Relaxed surfaces of LiNiAsO4 (P2/c)

Miller indices refer to the conventional cell with roughly a = 4.8 Å, b = 5.8 Å, c = 5.0 Å, beta = 109.0°. A slab's termination, or an adsorbate's site, needn't be the most stable one. Unless it was free, the lattice is the bulk crystal's, which may come from another functional.

A (10-1) slab (12 As, 12 Li, 12 Ni and 48 O atoms), relaxed in r2SCAN+U:
84
Lattice="7.8914 0 0 -0.0913 7.8909 0 0 0 25.3694" pbc="T T F"
O 1.525 1.22 6.381
Li 2.839 2.607 6.444
O 5.425 5.166 6.381
Li 6.739 6.552 6.444
O 6.602 0.647 6.694
O 2.611 4.592 6.694
As 0.135 1.388 7.225
As 4.035 5.333 7.225
O 7.798 3.046 7.617
O 3.807 6.991 7.617
O 4.276 2.509 7.69
O 0.285 6.455 7.69
Ni 5.128 0.701 8.046
Ni 1.137 4.646 8.046
O 0.201 0.854 8.964
O 4.101 4.8 8.964
As 3.922 2.834 9.362
As -0.07 6.78 9.362
O 2.124 3.029 9.483
O 6.024 6.974 9.483
Li 2.009 1.014 9.583
O 3.934 1.047 9.641
Ni 7.795 2.884 9.599
O -0.057 4.992 9.641
Li 5.909 4.959 9.583
Ni 3.804 6.829 9.599
O 5.808 2.977 9.817
O 1.816 6.923 9.817
O 3.939 3.077 11.243
O -0.052 7.022 11.243
Li 3.824 1.082 11.645
O 7.615 3.042 11.573
Ni 1.91 3.104 11.585
As 5.813 3.12 11.635
Li 7.724 5.027 11.645
O 3.624 6.987 11.573
Ni 5.81 7.049 11.585
As 1.821 7.066 11.635
O 1.882 0.969 11.752
O 5.782 4.915 11.752
O 5.771 1.196 11.923
O 1.779 5.142 11.923
O 5.734 3.032 13.446
O 1.743 6.978 13.446
O 1.731 3.26 13.617
O 5.631 7.205 13.617
As 5.692 1.108 13.735
Li 7.681 3.147 13.724
As 1.701 5.054 13.735
Li 3.69 7.092 13.724
Ni 1.704 1.125 13.785
O 3.89 1.187 13.796
Ni 5.604 5.071 13.785
O 7.79 5.132 13.796
O 7.566 1.152 14.126
O 3.574 5.097 14.126
O 5.697 1.252 15.552
O 1.706 5.197 15.552
O 7.571 3.182 15.728
O 3.579 7.128 15.728
Ni 3.709 1.345 15.77
Li 1.605 3.215 15.787
Ni 7.61 5.291 15.771
Li 5.505 7.16 15.787
O 1.489 1.2 15.887
O 5.389 5.145 15.887
As 7.583 1.394 16.008
As 3.592 5.34 16.008
O 3.413 3.374 16.405
O 7.313 7.32 16.405
Ni 6.377 3.528 17.323
Ni 2.385 7.473 17.323
O 7.228 1.719 17.679
O 3.237 5.665 17.679
O 3.707 1.183 17.752
O 7.607 5.129 17.752
As 3.478 2.841 18.145
As 7.379 6.786 18.145
O 4.903 3.582 18.675
O 0.911 7.527 18.675
Li 0.774 1.622 18.926
Li 4.674 5.568 18.926
O 2.088 3.008 18.988
O 5.988 6.954 18.988
